Relaxed structures from a DFT study of interstitial O in a stack of amorphous HfO2 between TiN(001) electrodes with 5.2 more O per nm²

They can include metastable forms and reference structures, such as a clean host or a free molecule. Learned potentials proposed many of the starting structures, and made any amorphous part.

A periodic cell (Hf53N65O119Ti65), relaxed in r2SCAN:
302
Lattice="10.79 0 0 0 10.79 0 0.7237 -0.3621 28.615" pbc="T T T"
Ti 10.107 3.128 0.035
Ti 2.499 8.175 0.04
N 2.129 10.221 0.011
Ti 4.363 10.668 0.009
N 3.916 1.912 0.096
N 5.552 4.379 0.137
N 9.685 5.203 0.053
N 3.012 6.075 0.071
N 7.22 6.875 0.101
N 0.536 7.711 0.138
N 4.783 8.572 0.145
N 8.879 9.378 0.079
N 6.363 0.264 0.175
N 10.483 1.089 0.197
N 7.996 2.717 0.202
N 1.375 3.539 0.176
N 2.622 8.142 2.141
Ti 6.405 0.27 2.201
N 8.44 0.651 2.185
Ti 10.481 1.033 2.209
N 1.8 1.483 2.163
Ti 3.923 1.91 2.21
N 5.956 2.312 2.224
Ti 7.986 2.714 2.199
N 10.093 3.142 2.179
Ti 1.402 3.547 2.233
N 3.468 3.977 2.152
Ti 5.547 4.366 2.208
N 7.619 4.801 2.173
Ti 9.681 5.229 2.222
N 0.965 5.631 2.167
Ti 3.032 6.051 2.2
N 5.128 6.473 2.163
Ti 7.229 6.887 2.215
N 9.27 7.297 2.158
Ti 0.506 7.734 2.202
Ti 4.742 8.556 2.187
N 6.805 8.967 2.167
Ti 8.887 9.379 2.171
N 0.132 9.792 2.218
Ti 2.156 10.214 2.184
N 4.29 10.622 2.159
N 6.372 0.238 4.349
Ti 8.442 0.653 4.313
N 10.516 1.068 4.343
Ti 1.803 1.468 4.292
N 3.883 1.898 4.314
N 8.028 2.725 4.334
Ti 10.094 3.123 4.293
N 1.388 3.553 4.332
Ti 3.468 3.959 4.29
N 5.54 4.386 4.302
Ti 7.62 4.805 4.315
N 9.69 5.215 4.31
Ti 0.962 5.632 4.298
N 3.046 6.047 4.292
Ti 5.124 6.467 4.315
N 7.199 6.885 4.301
Ti 9.272 7.297 4.326
N 0.556 7.714 4.31
Ti 2.635 8.149 4.297
N 4.711 8.549 4.305
Ti 6.784 8.973 4.303
N 8.861 9.372 4.313
Ti 0.137 9.801 4.34
N 2.215 10.207 4.304
Ti 4.291 10.625 4.279
Ti 5.968 2.299 4.363
N 8.445 0.655 6.391
N 1.813 1.492 6.449
Ti 3.865 1.886 6.432
Ti 1.396 3.538 6.418
N 3.467 3.962 6.446
Ti 5.54 4.371 6.381
N 7.612 4.818 6.428
Ti 9.709 5.163 6.414
Ti 3.02 6.01 6.386
N 5.116 6.461 6.441
Ti 7.209 6.923 6.393
N 9.291 7.266 6.426
Ti 0.571 7.703 6.403
N 2.631 8.13 6.449
Ti 4.699 8.582 6.417
Ti 2.239 10.239 6.45
N 4.296 10.621 6.419
Ti 10.505 1.101 6.499
N 5.965 2.306 6.481
Ti 8.064 2.674 6.479
N 10.11 3.131 6.458
N 0.97 5.618 6.453
N 6.777 8.965 6.508
Ti 8.851 9.427 6.488
N 0.166 9.805 6.459
Ti 6.386 0.222 6.551
N 9.054 9.183 8.331
N 2.999 6.007 8.427
N 7.186 6.917 8.449
N 10.672 1.114 8.51
N 3.852 1.899 8.475
N 8.003 2.87 8.455
N 5.574 4.354 8.48
N 9.677 5.17 8.472
N 0.584 7.714 8.536
N 4.669 8.534 8.503
N 2.24 10.214 8.485
N 6.199 0.248 8.592
Ti 6.013 2.376 8.597
N 1.415 3.542 8.577
Ti 7.629 4.866 8.648
Ti 5.087 6.403 8.561
Ti 9.335 7.317 8.589
Ti 2.647 8.118 8.61
Ti 1.01 5.553 8.736
Ti 10.885 9.904 8.663
Ti 6.698 8.846 8.838
Ti 1.805 1.556 8.855
Ti 9.958 3.085 8.912
Ti 3.493 3.945 8.865
Ti 4.245 -0.066 8.992
O 7.775 9.707 10.15
O 4.824 5.933 10.349
O 6.021 2.319 10.519
O 7.602 4.986 10.524
O 0.677 5.765 10.506
O 9.331 7.322 10.538
O 2.636 7.954 10.504
O 11.035 9.801 10.521
O 3.78 3.595 10.637
O 4.43 0.27 10.742
Ti 6.912 0.484 10.687
O 9.84 3.387 10.67
O 1.918 1.381 10.755
O 6.067 8.145 10.751
O 8.487 1.197 11.081
Hf 5.801 4.32 11.337
Hf 0.623 7.835 11.255
Hf 9.558 5.33 11.532
Hf 4.332 7.466 11.612
Hf 7.819 8.439 11.809
Hf 3.699 1.94 12.025
Hf 0.953 0.171 12.126
O 6.803 10.367 12.285
O 7.191 3.375 12.619
Hf 8.852 2.259 12.675
O 5.415 5.982 12.747
O 10.802 6.569 12.706
O 9.591 8.982 12.654
O 1.504 9.085 12.665
O 8.24 6.464 12.788
O 2.333 3.388 13.04
O 4.766 3.536 13.036
O 2.888 6.739 12.961
O 9.879 4.046 13.145
O 4.426 8.863 13.086
O 2.589 0.711 13.189
O 10.716 1.529 13.158
O 4.986 1.111 13.714
O 7.023 8.298 13.755
Hf 3.391 5.057 13.866
Hf 5.897 9.985 14.034
Hf 9.633 7.562 14.092
Hf 0.705 3.346 14.219
O 7.803 1.421 14.3
Hf 2.71 8.579 14.304
Hf 6.58 6.346 14.44
Hf 6.265 2.788 14.461
O 7.275 4.526 14.887
O 1.659 4.983 15.005
O 0.696 7.806 14.99
Hf 3.277 0.938 15.25
O 4.804 5.358 15.26
O 4.282 9.825 15.334
O 1.805 10.151 15.279
O 8.498 6.541 15.542
O 9.198 8.966 15.515
O 1.682 2.147 15.616
O 3.125 7.211 15.716
O 10.105 0.725 15.886
O 4.698 2.461 15.895
O 10.112 3.401 15.864
O 6.787 10.086 15.94
O 6.117 7.428 16.199
Hf 10.949 9.604 16.32
Hf 8.206 0.78 16.49
O 7.309 2.681 16.475
Hf 8.645 4.615 16.453
Hf 1.325 6.532 16.581
Hf 7.867 8.242 17.046
Hf 4.517 6.425 17.145
O 3.532 0.457 17.248
Hf 11.11 2.062 17.193
O 10.425 5.584 17.233
Hf 5.085 9.858 17.34
O 0.637 8.107 17.57
Hf 5.605 2.729 17.714
O 8.986 9.921 17.742
O 5.725 4.743 17.848
O 0.765 0.127 17.883
O 6.409 0.784 17.942
O 2.692 5.804 17.93
O 4.114 8.258 17.955
O 9.304 1.697 18.137
O 8.129 6.661 18.235
O 8.33 4.303 18.39
O 6.556 8.933 18.51
O 1.75 2.285 18.614
Hf 2.645 0.47 19.098
Hf 9.887 5.958 19.154
O 4.474 2.026 19.278
O 10.622 3.94 19.396
O 4.892 6.397 19.422
Hf 10.079 10.483 19.408
O 4.534 10.263 19.485
Hf 6.808 5.418 19.625
O 6.756 2.83 19.711
O 9.673 8.313 19.83
Hf 8.828 2.84 19.873
Hf 6.272 0.621 20.025
Hf 2.892 6.071 20.049
O 0.894 6.509 20.021
O 1.334 9.918 19.989
Hf 5.214 8.333 20.183
O 8.303 0.639 20.339
O 2.937 4.082 20.306
O 10.571 1.503 20.458
Hf 1.198 3 20.548
O 7.114 7.254 20.555
O 8.649 5.051 20.651
O 3.021 7.985 20.786
O 2.618 1.443 20.927
Hf 4.489 2.982 21.099
Hf 0.78 8.315 21.065
O 5.653 4.641 21.342
O 6.396 9.696 21.279
O 10.149 9.871 21.512
Hf 8.461 8.461 21.577
O 5.514 1.349 21.796
O 8.904 2.858 21.973
O 0.618 4.272 22.063
O 9.83 7.112 22.109
O 5.188 7.411 22.135
O 2.968 5.903 22.181
Hf 9.575 0.934 22.348
O 3.796 9.976 22.377
Hf 9.422 4.993 22.662
Hf 2.723 0.805 22.9
O 3.361 2.868 22.861
O 8.204 10.231 22.927
O 0.696 1.382 22.996
O 1.371 8.336 23.009
Hf 3.448 7.857 23.052
Hf 5.734 -0.282 23.206
Hf 5.838 5.627 23.156
O 7.708 5.95 23.211
Hf 1.975 4.781 23.531
O 6.313 3.703 24.155
O 10.897 5.733 24.186
O 6.856 1.016 24.34
O 4.217 0.953 24.37
O 9.252 3.891 24.41
O 3.881 4.615 24.44
O 6.64 9.105 24.419
O 9.424 1.187 24.5
O 1.819 -0.081 24.563
O 2.404 6.671 24.641
O 4.971 6.808 24.581
O 9.692 8.843 24.617
O 4.124 9.102 24.623
O 1.199 3.332 24.833
Hf 11.238 7.718 24.799
Hf 4.703 2.829 24.976
Hf 8.313 10.16 25.085
Hf 11.367 1.425 25.21
Hf 7.829 2.6 25.159
Hf 10.465 4.585 25.949
Hf 5.627 8.255 25.95
Hf 3.025 9.981 26.046
Hf 3.682 5.813 26.099
O 6.14 2.474 26.447
O 1.274 8.87 26.36
O 10.181 6.66 26.551
O 10.243 -0.158 26.698
O 8.061 1.026 26.711
O 2.29 1.057 26.721
O 4.018 3.774 26.73
O 8.454 4.168 26.714
O 1.691 5.242 26.732
O 7.538 8.818 26.714
O 10.656 2.667 26.795
O 5.713 6.247 26.786
O 3.619 7.845 26.791
O 5.001 10.142 26.773
Ti 11.376 9.576 28.01
Ti 6.703 1.914 28.116
Ti 9.131 0.416 28.186
Ti 10.024 6.874 28.362
Ti 8.296 4.411 28.499
Ti 7.56 8.612 28.538
Ti 2.48 1.148 28.561
Ti 4.197 3.573 28.56
Ti 1.692 5.24 28.565
Ti 5.907 6.116 28.582

A periodic cell (Hf53N65O119Ti65), relaxed in r2SCAN:
302
Lattice="10.79 0 0 0 10.79 0 0.7237 -0.3621 28.615" pbc="T T T"
Ti 10.132 3.119 0.038
Ti 2.535 8.172 0.042
N 2.156 10.213 0.006
Ti 4.388 10.667 0.002
N 3.942 1.903 0.1
N 5.578 4.369 0.139
N 9.71 5.192 0.051
N 3.041 6.066 0.063
N 7.247 6.865 0.093
N 0.565 7.701 0.133
N 4.804 8.564 0.13
N 8.905 9.368 0.071
N 6.387 0.256 0.176
N 10.513 1.08 0.202
N 8.021 2.707 0.205
N 1.401 3.531 0.18
N 9.298 7.284 2.145
N 2.654 8.131 2.134
N 6.834 8.954 2.141
Ti 6.435 0.263 2.202
N 8.468 0.642 2.19
Ti 10.507 1.027 2.222
N 1.834 1.475 2.164
Ti 3.947 1.904 2.215
N 5.984 2.303 2.221
Ti 8.016 2.698 2.202
N 10.121 3.131 2.181
Ti 1.433 3.53 2.233
N 3.496 3.968 2.151
Ti 5.576 4.357 2.205
N 7.647 4.79 2.171
Ti 9.716 5.217 2.221
N 0.993 5.623 2.161
Ti 3.059 6.035 2.197
N 5.16 6.463 2.153
Ti 7.26 6.872 2.193
Ti 0.535 7.729 2.185
Ti 4.771 8.543 2.165
Ti 8.918 9.372 2.165
N 0.163 9.782 2.206
Ti 2.192 10.212 2.189
N 4.319 10.612 2.157
N 6.407 0.231 4.348
Ti 8.471 0.64 4.333
N 10.545 1.054 4.335
Ti 1.828 1.463 4.303
N 3.917 1.889 4.316
Ti 6 2.297 4.347
N 8.055 2.705 4.337
Ti 10.111 3.12 4.298
N 1.419 3.545 4.327
Ti 3.513 3.961 4.294
N 5.571 4.375 4.317
Ti 7.642 4.776 4.311
N 9.716 5.204 4.302
Ti 0.998 5.624 4.292
N 3.083 6.036 4.292
Ti 5.164 6.461 4.295
N 7.234 6.867 4.292
Ti 9.296 7.282 4.31
N 0.589 7.697 4.294
Ti 2.675 8.124 4.275
N 4.744 8.532 4.298
Ti 6.812 8.954 4.256
N 8.895 9.363 4.292
Ti 0.18 9.78 4.33
N 2.252 10.193 4.283
Ti 4.339 10.605 4.295
N 6.825 8.952 6.349
Ti 10.549 1.077 6.437
Ti 3.905 1.915 6.429
Ti 1.423 3.536 6.407
Ti 5.586 4.365 6.421
N 7.652 4.776 6.427
Ti 9.726 5.159 6.399
N 0.999 5.609 6.439
Ti 3.064 5.999 6.386
N 5.169 6.451 6.438
Ti 7.248 6.921 6.417
N 9.316 7.275 6.437
Ti 0.592 7.68 6.39
N 2.66 8.1 6.411
Ti 4.795 8.539 6.45
Ti 8.86 9.377 6.435
N 0.227 9.779 6.411
Ti 2.28 10.207 6.372
Ti 6.427 0.187 6.518
N 8.477 0.629 6.504
N 1.837 1.477 6.465
N 5.983 2.297 6.476
Ti 8.06 2.674 6.492
N 10.138 3.119 6.451
N 3.497 3.96 6.454
N 4.343 10.606 6.461
N 9.17 9.344 8.316
N 3.046 6.007 8.444
N 7.276 6.77 8.416
N 4.606 8.474 8.428
N 2.29 10.199 8.445
N 10.553 1.038 8.549
N 3.878 1.911 8.476
N 8.039 2.757 8.465
N 5.61 4.367 8.518
N 9.693 5.202 8.454
N 0.603 7.692 8.502
N 6.391 0.363 8.602
N 1.429 3.539 8.554
Ti 5.285 6.527 8.562
Ti 9.239 7.345 8.561
Ti 2.684 8.014 8.603
Ti 0.277 9.805 8.604
Ti 7.704 4.769 8.684
Ti 0.97 5.581 8.732
Ti 4.224 10.562 8.656
Ti 1.873 1.524 8.817
Ti 5.931 2.336 8.791
Ti 3.458 3.993 8.836
Ti 8.477 0.389 8.945
Ti 10.121 3.086 8.868
O 7.881 9.681 10.169
O 5.153 6.19 10.374
O 4.419 -0.114 10.478
O 0.717 5.766 10.513
O 9.364 7.294 10.505
O 2.645 7.947 10.5
O 0.308 9.759 10.497
O 8.414 1.185 10.615
O 5.689 2.298 10.626
O 10.043 3.417 10.567
O 3.734 3.869 10.648
O 7.658 4.857 10.581
O 1.987 1.418 10.719
Ti 6.298 10.562 10.65
O 5.955 8.703 11.146
Hf 0.67 7.808 11.26
Hf 5.778 4.382 11.361
Hf 9.611 5.223 11.57
Hf 4.327 7.578 11.658
Hf 7.914 8.293 11.694
Hf 0.931 0.199 12.061
Hf 3.577 2.176 12.105
O 6.963 0.032 12.382
Hf 8.391 1.609 12.544
O 7.135 3.122 12.618
O 9.503 9.007 12.646
O 10.784 6.596 12.713
O 1.469 9.128 12.69
O 5.393 6.079 12.766
O 8.224 6.451 12.771
O 2.838 6.81 12.916
O 10.407 1.392 12.969
O 2.272 3.486 13.044
O 4.721 3.687 13.078
O 9.844 4.05 13.134
O 2.453 0.852 13.199
O 4.373 8.955 13.153
O 4.838 1.209 13.681
O 7.015 8.377 13.698
Hf 3.275 5.192 13.976
Hf 9.608 7.58 14.097
Hf 5.963 10.083 14.077
Hf 0.55 3.313 14.179
Hf 2.683 8.614 14.308
Hf 6.581 6.38 14.416
O 7.493 1.208 14.489
Hf 6.164 2.845 14.513
O 7.28 4.538 14.804
O 1.488 4.963 14.997
O 0.663 7.83 15.002
Hf 3.231 0.964 15.254
O 4.826 5.275 15.273
O 4.298 9.907 15.331
O 1.79 10.152 15.309
O 8.486 6.548 15.534
O 3.089 7.024 15.541
O 9.163 8.975 15.523
O 1.606 2.141 15.601
O 10.028 0.721 15.894
O 4.65 2.453 15.944
O 10.046 3.381 15.853
O 6.751 9.997 16.023
O 6.099 7.384 16.175
Hf 10.908 9.609 16.329
Hf 8.597 4.607 16.435
Hf 8.127 0.779 16.547
O 7.268 2.746 16.494
Hf 1.264 6.513 16.575
Hf 4.491 6.405 17.106
Hf 7.817 8.254 17.05
Hf 11.066 2.059 17.186
O 10.386 5.565 17.227
O 3.476 0.467 17.264
Hf 5.011 9.848 17.354
O 0.569 8.087 17.568
O 3.967 8.255 17.741
Hf 5.577 2.743 17.754
O 8.931 9.916 17.775
O 0.711 0.128 17.89
O 5.679 4.754 17.886
O 2.657 5.806 17.904
O 6.39 0.799 17.961
O 9.261 1.715 18.15
O 8.095 6.685 18.259
O 8.296 4.329 18.394
O 6.457 8.884 18.519
O 1.712 2.288 18.605
Hf 2.602 0.471 19.102
Hf 9.86 5.97 19.149
O 4.449 2.013 19.3
O 10.59 3.955 19.401
O 4.865 6.473 19.392
Hf 10.042 10.485 19.427
O 4.49 10.238 19.489
Hf 6.79 5.461 19.628
O 6.721 2.842 19.732
Hf 8.798 2.859 19.882
O 9.649 8.312 19.859
Hf 2.877 6.088 20.033
O 0.879 6.519 20.015
O 1.302 9.909 19.984
Hf 6.234 0.633 20.05
O 2.923 4.095 20.275
Hf 5.203 8.353 20.263
O 8.269 0.656 20.355
O 10.546 1.514 20.463
Hf 1.18 3.012 20.534
O 7.098 7.277 20.594
O 8.628 5.075 20.657
O 3.01 7.993 20.792
O 2.578 1.446 20.924
Hf 4.467 3.009 21.103
Hf 0.763 8.314 21.078
O 5.627 4.675 21.342
O 6.38 9.725 21.312
O 10.136 9.88 21.524
Hf 8.46 8.459 21.622
O 5.468 1.364 21.813
O 8.889 2.876 21.981
O 0.611 4.271 22.062
O 9.842 7.119 22.133
O 2.953 5.908 22.17
O 5.177 7.42 22.162
Hf 9.561 0.946 22.357
O 3.775 9.981 22.378
Hf 9.424 4.995 22.669
O 3.306 2.901 22.831
Hf 2.706 0.817 22.895
O 8.21 10.239 22.946
O 0.681 1.368 23.009
O 1.366 8.341 23.02
Hf 3.431 7.856 23.069
Hf 5.702 -0.274 23.244
Hf 5.843 5.625 23.175
O 7.712 5.968 23.22
Hf 1.989 4.759 23.521
O 6.333 3.712 24.16
O 10.912 5.724 24.186
O 4.204 0.982 24.359
O 6.838 1.028 24.354
O 9.262 3.895 24.413
O 3.908 4.609 24.436
O 6.647 9.105 24.42
O 9.418 1.194 24.509
O 1.83 -0.085 24.567
O 2.414 6.667 24.641
O 4.974 6.814 24.587
O 9.694 8.836 24.626
O 4.151 9.123 24.616
O 1.204 3.321 24.835
Hf 11.238 7.707 24.809
Hf 4.736 2.828 24.998
Hf 8.318 10.157 25.092
Hf 11.369 1.409 25.221
Hf 7.847 2.603 25.17
Hf 10.488 4.575 25.95
Hf 5.645 8.253 25.959
Hf 3.697 5.81 26.098
Hf 3.034 9.972 26.051
O 1.286 8.862 26.365
O 6.162 2.482 26.461
O 10.202 6.65 26.549
O 10.268 -0.15 26.695
O 2.311 1.048 26.724
O 8.075 1.022 26.717
O 4.031 3.769 26.732
O 8.475 4.154 26.716
O 1.711 5.233 26.731
O 7.554 8.816 26.71
O 10.675 2.659 26.802
O 5.733 6.238 26.779
O 3.637 7.845 26.782
O 5.017 10.146 26.77
Ti 11.407 9.565 28.024
Ti 6.736 1.903 28.127
Ti 9.161 0.409 28.186
Ti 10.048 6.863 28.363
Ti 8.324 4.4 28.503
Ti 7.586 8.606 28.543
Ti 2.5 1.137 28.562
Ti 4.225 3.561 28.56
Ti 1.722 5.231 28.565
Ti 5.926 6.1 28.576

A periodic cell (Hf53N65O119Ti65), relaxed in r2SCAN:
302
Lattice="10.79 0 0 0 10.79 0 0.7237 -0.3621 28.615" pbc="T T T"
Ti 10.136 3.123 0.028
N 9.714 5.192 0.041
Ti 2.535 8.171 0.029
N 3.944 1.905 0.079
N 5.58 4.37 0.125
N 3.044 6.067 0.056
N 7.249 6.865 0.092
N 0.568 7.705 0.125
N 4.811 8.562 0.125
N 8.909 9.367 0.068
N 6.392 0.257 0.156
N 10.516 1.082 0.191
N 8.024 2.709 0.195
N 1.403 3.534 0.163
N 1.833 1.477 2.145
N 3.499 3.97 2.136
N 9.302 7.288 2.142
N 2.656 8.132 2.122
N 6.838 8.959 2.143
N 4.326 10.615 2.134
Ti 6.439 0.263 2.172
N 8.472 0.644 2.169
Ti 10.513 1.029 2.199
Ti 3.955 1.908 2.189
N 5.988 2.306 2.201
Ti 8.018 2.705 2.187
N 10.125 3.135 2.17
Ti 1.434 3.533 2.218
Ti 5.579 4.363 2.195
N 7.65 4.793 2.165
Ti 9.715 5.219 2.213
N 0.998 5.623 2.151
Ti 3.064 6.035 2.185
N 5.162 6.463 2.15
Ti 7.265 6.877 2.201
Ti 0.538 7.729 2.183
Ti 4.778 8.544 2.169
Ti 8.918 9.372 2.159
N 0.167 9.783 2.2
Ti 2.185 10.213 2.17
Ti 4.332 10.621 4.25
N 6.407 0.233 4.313
Ti 8.47 0.65 4.301
N 10.548 1.06 4.319
Ti 1.838 1.467 4.272
N 3.919 1.89 4.3
Ti 6.002 2.291 4.324
N 8.058 2.715 4.327
Ti 10.12 3.123 4.284
N 1.423 3.546 4.316
Ti 3.515 3.95 4.274
N 5.576 4.37 4.304
Ti 7.646 4.786 4.305
N 9.72 5.209 4.297
Ti 1.002 5.621 4.282
N 3.088 6.035 4.277
Ti 5.167 6.451 4.297
N 7.235 6.877 4.294
Ti 9.299 7.284 4.304
N 0.595 7.697 4.274
Ti 2.688 8.13 4.27
N 4.751 8.538 4.286
Ti 6.815 8.969 4.27
N 8.893 9.364 4.291
Ti 0.172 9.787 4.337
N 2.26 10.196 4.272
Ti 0.615 7.658 6.35
N 8.474 0.644 6.38
Ti 10.55 1.094 6.441
N 1.843 1.473 6.423
Ti 3.903 1.887 6.441
N 10.139 3.124 6.444
Ti 1.432 3.533 6.411
N 3.506 3.947 6.433
Ti 5.59 4.35 6.412
N 7.647 4.806 6.435
Ti 9.726 5.172 6.396
N 1.011 5.604 6.428
Ti 3.08 5.996 6.374
N 5.167 6.448 6.433
Ti 7.246 6.913 6.392
N 9.325 7.279 6.418
N 2.692 8.108 6.417
Ti 4.768 8.559 6.39
Ti 8.856 9.416 6.448
N 0.23 9.768 6.4
Ti 2.334 10.229 6.363
N 4.337 10.606 6.367
N 5.998 2.288 6.459
Ti 8.082 2.66 6.483
N 6.822 8.964 6.46
Ti 6.389 0.21 6.566
N 9.088 9.268 8.348
N 9.694 5.229 8.436
N 3.062 5.997 8.42
Ti 0.389 9.681 8.401
N 6.184 0.208 8.49
N 10.612 1.048 8.506
N 3.859 1.901 8.465
N 8.049 2.825 8.476
N 1.443 3.538 8.538
N 5.618 4.337 8.463
N 7.229 6.935 8.47
N 0.649 7.687 8.491
N 4.73 8.513 8.516
N 2.305 10.213 8.472
Ti 5.169 6.408 8.574
Ti 9.288 7.32 8.633
Ti 2.766 8.061 8.611
Ti 7.662 4.84 8.705
Ti 1.023 5.613 8.732
Ti 6.115 2.266 8.771
Ti 10.067 3.173 8.841
Ti 3.493 3.909 8.837
Ti 1.768 1.521 8.912
Ti 6.704 8.963 8.979
Ti 4.224 -0.033 9.054
Ti 9.27 0.074 9.727
O 7.811 9.919 10.278
O 4.955 6 10.363
O 10.863 9.819 10.386
O 5.979 2.437 10.515
O 10.002 3.521 10.523
O 0.708 5.82 10.487
O 9.35 7.409 10.528
O 2.674 7.978 10.483
O 3.735 3.653 10.616
O 7.634 4.927 10.589
O 4.12 0.377 10.752
O 1.681 1.441 10.766
O 6.142 8.318 10.778
O 9.504 0.956 11.27
Hf 0.639 7.881 11.255
Hf 5.771 4.307 11.359
Hf 9.591 5.295 11.592
Hf 4.385 7.54 11.639
Hf 7.854 8.63 11.927
Hf 3.535 1.996 12.076
Hf 0.65 0.264 12.174
O 1.505 9.213 12.591
O 7.348 10.61 12.607
O 7.144 3.034 12.689
O 10.846 6.621 12.681
O 9.708 9.038 12.696
O 5.43 6.071 12.765
O 8.259 6.586 12.819
Hf 8.406 1.541 12.898
O 2.875 6.828 12.892
O 4.689 3.634 13.024
O 4.418 9.02 13.008
O 2.234 3.533 13.058
O 2.299 0.905 13.23
O 9.87 4.155 13.152
O 10.43 1.497 13.472
O 4.774 1.18 13.679
O 6.886 8.385 13.738
Hf 3.246 5.175 13.961
Hf 9.705 7.545 14.121
Hf 5.96 10.187 14.083
Hf 0.55 3.314 14.192
Hf 2.728 8.617 14.234
Hf 6.634 6.37 14.39
Hf 6.038 2.984 14.551
O 7.331 1.262 14.667
O 7.344 4.527 14.799
O 0.745 7.821 14.986
O 1.511 4.993 15.052
O 4.862 5.099 15.237
Hf 3.168 0.943 15.256
O 4.262 9.855 15.301
O 1.769 10.137 15.264
O 8.524 6.555 15.546
O 3.172 6.994 15.486
O 9.193 8.957 15.514
O 1.606 2.163 15.672
O 10.036 3.401 15.902
O 9.966 0.718 15.978
O 4.627 2.387 15.985
O 6.735 9.962 16.043
O 6.12 7.299 16.168
Hf 10.919 9.623 16.333
Hf 8.6 4.627 16.474
Hf 8.073 0.798 16.641
O 7.258 2.808 16.6
Hf 1.31 6.516 16.583
Hf 7.818 8.245 17.032
Hf 4.512 6.36 17.081
Hf 11.041 2.075 17.215
O 3.436 0.409 17.264
O 10.413 5.598 17.254
Hf 4.983 9.812 17.344
O 0.611 8.114 17.553
O 3.966 8.203 17.712
Hf 5.559 2.736 17.779
O 8.901 9.89 17.809
O 0.698 0.132 17.906
O 5.671 4.741 17.909
O 2.682 5.778 17.904
O 6.362 0.781 17.986
O 9.239 1.702 18.214
O 8.094 6.68 18.255
O 8.312 4.346 18.444
O 6.433 8.85 18.51
O 1.709 2.281 18.627
Hf 2.598 0.466 19.111
Hf 9.86 5.972 19.164
O 4.438 1.981 19.329
O 10.586 3.942 19.411
O 4.873 6.463 19.4
Hf 10.033 10.482 19.433
O 4.481 10.21 19.489
Hf 6.795 5.461 19.639
O 6.704 2.829 19.759
Hf 8.785 2.86 19.917
O 9.667 8.277 19.867
Hf 2.89 6.072 20.03
O 0.894 6.503 20.012
O 1.303 9.906 19.992
Hf 6.22 0.614 20.072
O 2.93 4.083 20.305
Hf 5.209 8.339 20.257
O 8.255 0.644 20.387
O 10.539 1.507 20.486
Hf 1.175 3.005 20.539
O 7.109 7.272 20.602
O 8.627 5.069 20.692
O 3.016 7.98 20.789
O 2.572 1.447 20.946
Hf 4.477 2.994 21.119
Hf 0.772 8.303 21.066
O 6.371 9.71 21.327
O 5.627 4.67 21.351
O 10.135 9.865 21.519
Hf 8.471 8.444 21.633
O 5.458 1.34 21.837
O 8.876 2.863 22.012
O 0.609 4.263 22.075
O 2.948 5.904 22.174
O 9.85 7.107 22.151
O 5.18 7.41 22.166
Hf 9.558 0.932 22.36
O 3.761 9.968 22.38
Hf 9.423 4.994 22.679
Hf 2.703 0.806 22.9
O 3.351 2.87 22.879
O 0.68 1.367 23.019
O 1.366 8.335 23.015
O 8.225 10.215 22.952
Hf 3.429 7.847 23.059
Hf 5.846 5.624 23.176
O 7.713 5.967 23.242
Hf 5.685 10.486 23.256
Hf 1.98 4.768 23.528
O 6.32 3.696 24.145
O 10.915 5.723 24.197
O 6.837 1.005 24.347
O 4.188 0.943 24.398
O 9.262 3.891 24.422
O 3.9 4.618 24.43
O 6.659 9.084 24.418
O 9.414 1.188 24.511
O 1.813 -0.103 24.564
O 2.416 6.673 24.642
O 4.976 6.806 24.592
O 9.7 8.832 24.634
O 4.167 9.114 24.605
O 1.207 3.32 24.839
Hf 11.246 7.71 24.801
Hf 4.708 2.823 24.969
Hf 7.834 2.593 25.149
Hf 8.32 10.151 25.085
Hf 11.367 1.408 25.213
Hf 10.484 4.574 25.951
Hf 5.651 8.245 25.955
Hf 3.049 9.987 26.03
Hf 3.701 5.81 26.092
O 6.153 2.473 26.441
O 1.297 8.866 26.361
O 10.201 6.652 26.551
O 10.265 -0.155 26.693
O 8.075 1.027 26.711
O 2.309 1.051 26.713
O 4.033 3.768 26.718
O 8.466 4.154 26.712
O 1.713 5.237 26.725
O 7.564 8.806 26.708
O 10.671 2.656 26.797
O 5.741 6.233 26.777
O 3.643 7.845 26.776
O 5.03 10.14 26.759
Ti 11.414 9.561 28.009
Ti 6.732 1.908 28.101
Ti 9.16 0.412 28.178
Ti 10.053 6.866 28.359
Ti 4.228 3.566 28.546
Ti 8.324 4.403 28.493
Ti 7.592 8.6 28.531
Ti 2.508 1.141 28.551
Ti 1.722 5.23 28.556
Ti 5.934 6.105 28.569
N 2.887 9.853 28.611
Ti 5.115 10.3 28.606
